Relaxed structures: R-3m Bi2Te2S(0001) on Pbca HfO2(010)

5 cells of Bi2Te2S(0001) on 3 of HfO2(010), with [10-10] along [10-1]; the film is strained by +2.8% and −2.4% in the plane and −0.5% along its normal. The learned potential PET-MAD placed the film on the substrate, for up to three pairs of terminations. DFT then relaxed up to 6 Å on each side of the interface, with the rest of the substrate held and the rest of the film rigid, and the same atoms of each slab alone.

The interface (30 Bi, 48 Hf, 96 O, 15 S and 30 Te atoms), relaxed in r2SCAN+rVV10:
219
Lattice="5.037 5.2138 0 -10.074 5.2138 0 0 0 64" pbc="T T F"
O -2.98 3.417 7.594
O 2.057 3.417 7.594
O -5.501 4.408 7.597
O -0.464 4.408 7.597
O -2.98 8.63 7.594
O -5.501 9.621 7.597
Hf -1.346 2.945 8.603
Hf -8.902 4.876 8.602
Hf -3.865 4.876 8.602
Hf 1.172 4.876 8.602
Hf -6.383 8.159 8.603
Hf -1.346 8.159 8.603
O -0.033 1.41 9.411
O -7.588 6.411 9.41
O -2.551 6.411 9.41
O 2.486 6.411 9.41
O -5.07 6.624 9.411
O -0.033 6.624 9.411
O -7.517 3.921 10.023
O -4.999 3.901 10.024
O -2.48 3.921 10.023
O 0.038 3.9 10.024
O 2.557 3.92 10.023
O -4.999 9.114 10.024
Hf -3.766 2.375 10.858
Hf 1.271 2.375 10.858
Hf -6.284 5.445 10.858
Hf -1.247 5.445 10.858
Hf 3.79 5.445 10.858
Hf -3.766 7.589 10.858
O 0.634 0.657 11.801
O -1.885 1.951 11.802
O -4.403 5.871 11.801
O 0.634 5.871 11.801
O -6.922 7.165 11.802
O -1.885 7.165 11.802
O -4.382 3.249 12.617
O 0.655 3.249 12.617
O -6.901 4.573 12.616
O -1.864 4.573 12.616
O 3.173 4.573 12.616
O -4.382 8.463 12.617
Hf -1.23 2.79 13.558
Hf -8.786 5.031 13.558
Hf -3.749 5.031 13.558
Hf 1.288 5.031 13.558
Hf -6.267 8.004 13.558
Hf -1.23 8.004 13.558
O -0.012 1.242 14.472
O -2.531 1.365 14.472
O -5.049 6.456 14.472
O -0.012 6.456 14.472
O -7.568 6.579 14.472
O -2.531 6.578 14.472
O -2.506 3.849 14.94
O 2.531 3.849 14.94
O -5.025 3.972 14.94
O 0.012 3.972 14.94
O -2.506 9.063 14.94
O -5.025 9.185 14.94
Hf -3.807 2.424 15.854
Hf 1.23 2.424 15.854
Hf -6.325 5.397 15.854
Hf -1.288 5.397 15.854
Hf 3.749 5.397 15.854
Hf -3.807 7.638 15.854
O -0.662 1.962 16.788
O -8.218 5.859 16.788
O -3.181 5.859 16.788
O 1.856 5.859 16.788
O -5.699 7.176 16.788
O -0.662 7.176 16.788
O -3.181 3.252 17.608
O 1.856 3.252 17.608
O -5.699 4.569 17.608
O -0.662 4.569 17.608
O 4.375 4.569 17.608
O -3.181 8.466 17.608
Hf -1.288 2.79 18.541
Hf -8.844 5.031 18.541
Hf -3.807 5.031 18.541
Hf 1.23 5.031 18.541
Hf -6.325 8.004 18.541
Hf -1.288 8.004 18.541
O 0.012 1.365 19.455
O -7.543 6.456 19.455
O -2.506 6.456 19.455
O 2.531 6.456 19.455
O -5.025 6.579 19.455
O 0.012 6.578 19.455
O -5.049 3.849 19.924
O -0.012 3.849 19.924
O -7.568 3.972 19.924
O -2.531 3.972 19.924
O 2.506 3.972 19.924
O -5.049 9.063 19.924
Hf -3.749 2.424 20.838
Hf 1.288 2.424 20.838
Hf -6.267 5.397 20.838
Hf -1.23 5.397 20.838
Hf 3.807 5.397 20.838
Hf -3.749 7.638 20.838
O -1.859 1.965 21.772
O -9.41 5.851 21.77
O -4.376 5.856 21.772
O 0.656 5.857 21.773
O -6.885 7.187 21.765
O -1.866 7.175 21.777
O -4.394 3.261 22.589
O 0.647 3.263 22.591
O -6.915 4.554 22.593
O -1.879 4.562 22.587
O 3.164 4.566 22.599
O -4.403 8.474 22.59
Hf -1.249 2.835 23.529
Hf -8.807 4.975 23.533
Hf -3.757 4.997 23.531
Hf 1.276 5.003 23.53
Hf -1.244 8.027 23.533
Hf -6.274 8.051 23.531
O -7.517 6.539 24.33
O -2.478 1.319 24.378
O 0.035 1.284 24.353
O -4.993 6.516 24.375
O -2.475 6.515 24.398
O 0.05 6.512 24.38
O -5.07 4.023 24.946
O -0.024 4.023 24.938
O -2.555 8.993 24.949
O -2.548 3.804 24.959
O 2.493 3.812 24.985
O -5.072 9.227 24.995
Hf -6.392 5.508 25.73
Hf -3.864 2.314 25.819
Hf 1.18 2.29 25.753
Hf -1.315 5.525 25.822
Hf 3.699 5.559 25.8
Hf -3.848 7.465 25.855
O -0.516 1.926 26.706
O -8.106 5.929 26.68
O -0.536 7.092 26.743
O -3 5.936 26.783
O 2.01 6.017 26.775
O -5.533 6.934 26.79
Te -4.136 3.892 29.003
Te -0.078 4.831 29.086
Te -3.199 8.188 29.087
Te 3.89 5.803 29.257
Te -7.267 7.107 29.253
Bi -4.835 6.297 30.849
Bi -0.765 7.309 30.755
Bi -1.823 3.159 30.862
Bi -8.874 5.248 30.961
Bi 2.213 4.146 31.05
S -6.441 4.429 32.595
S -2.498 5.488 32.557
S 1.404 6.674 32.626
S -5.533 8.542 32.642
S 0.388 2.381 32.687
Bi -4.224 3.721 34.348
Bi -0.194 4.764 34.348
Bi 3.836 5.807 34.348
Bi -7.246 6.85 34.348
Bi -3.216 7.892 34.348
Te -1.874 2.983 36.12
Te 2.155 4.026 36.12
Te -8.926 5.069 36.12
Te -4.896 6.111 36.12
Te -0.867 7.154 36.12
Te 0.479 2.379 39.274
Te -6.573 4.464 39.274
Te -2.543 5.507 39.274
Te 1.486 6.55 39.274
Te -5.566 8.635 39.274
Bi -4.228 3.727 41.044
Bi -0.198 4.77 41.044
Bi 3.832 5.813 41.044
Bi -7.25 6.855 41.044
Bi -3.22 7.898 41.044
S -1.874 3.027 42.766
S 2.156 4.07 42.766
S -8.926 5.113 42.766
S -4.896 6.155 42.766
S -0.866 7.198 42.766
Bi 0.477 2.331 44.493
Bi -6.574 4.417 44.493
Bi -2.545 5.459 44.493
Bi 1.485 6.502 44.493
Bi -5.567 8.588 44.493
Te -4.225 3.678 46.265
Te -0.195 4.721 46.265
Te 3.834 5.764 46.265
Te -7.247 6.806 46.265
Te -3.217 7.849 46.265
Te -1.872 3.074 49.419
Te 2.158 4.117 49.419
Te -8.924 5.16 49.419
Te -4.894 6.202 49.419
Te -0.864 7.245 49.419
Bi 0.473 2.337 51.188
Bi -6.578 4.422 51.188
Bi -2.549 5.465 51.188
Bi 1.481 6.508 51.188
Bi -5.571 8.593 51.188
S -4.229 3.687 52.904
S -0.2 4.729 52.904
S 3.83 5.772 52.904
S -7.252 6.815 52.904
S -3.222 7.858 52.904
Bi -1.88 2.965 54.649
Bi 2.149 4.008 54.649
Bi -8.932 5.051 54.649
Bi -4.903 6.093 54.649
Bi -0.873 7.136 54.649
Te 0.467 2.221 56.418
Te -6.585 4.307 56.418
Te -2.555 5.35 56.418
Te 1.475 6.393 56.418
Te -5.577 8.478 56.418

The strained slab of R-3m Bi2Te2S(0001) alone (30 Bi, 15 S and 30 Te atoms), relaxed in r2SCAN+rVV10:
75
Lattice="5.037 5.2138 0 -10.074 5.2138 0 0 0 40.32" pbc="T T F"
Te -1.189 0.724 6.509
Te -4.212 3.853 6.509
Te -0.182 4.895 6.509
Te -7.234 6.981 6.509
Te -3.204 8.024 6.509
Bi -1.865 3.109 8.278
Bi 2.165 4.152 8.278
Bi -8.917 5.195 8.278
Bi -4.887 6.237 8.278
Bi -0.858 7.28 8.278
S 0.485 2.385 10.021
S -6.567 4.47 10.021
S -2.537 5.513 10.021
S 1.492 6.556 10.021
S -5.559 8.641 10.021
Bi -4.222 3.727 11.741
Bi -0.192 4.769 11.741
Bi 3.837 5.812 11.741
Bi -7.244 6.855 11.741
Bi -3.215 7.898 11.741
Te -1.872 2.988 13.513
Te 2.157 4.031 13.513
Te -8.924 5.074 13.513
Te -4.895 6.117 13.513
Te -0.865 7.159 13.513
Te 0.481 2.384 16.667
Te -6.571 4.47 16.667
Te -2.542 5.512 16.667
Te 1.488 6.555 16.667
Te -5.564 8.641 16.667
Bi -4.226 3.732 18.436
Bi -0.196 4.775 18.436
Bi 3.833 5.818 18.436
Bi -7.248 6.861 18.436
Bi -3.218 7.903 18.436
S -1.872 3.032 20.159
S 2.158 4.075 20.159
S -8.924 5.118 20.159
S -4.894 6.161 20.159
S -0.864 7.203 20.159
Bi 0.479 2.336 21.886
Bi -6.572 4.422 21.886
Bi -2.543 5.465 21.886
Bi 1.487 6.507 21.886
Bi -5.565 8.593 21.886
Te -4.223 3.684 23.658
Te -0.193 4.726 23.658
Te 3.836 5.769 23.658
Te -7.245 6.812 23.658
Te -3.216 7.855 23.658
Te -1.87 3.079 26.811
Te 2.16 4.122 26.811
Te -8.922 5.165 26.811
Te -4.892 6.207 26.811
Te -0.863 7.25 26.811
Bi 0.475 2.342 28.581
Bi -6.576 4.428 28.581
Bi -2.547 5.47 28.581
Bi 1.483 6.513 28.581
Bi -5.569 8.599 28.581
S -4.228 3.692 30.297
S -0.198 4.735 30.297
S 3.832 5.777 30.297
S -7.25 6.82 30.297
S -3.22 7.863 30.297
Bi -1.879 2.97 32.042
Bi 2.151 4.013 32.042
Bi -8.93 5.056 32.042
Bi -4.901 6.099 32.042
Bi -0.871 7.141 32.042
Te 0.469 2.227 33.811
Te -6.583 4.312 33.811
Te -2.553 5.355 33.811
Te 1.476 6.398 33.811
Te -5.575 8.483 33.811
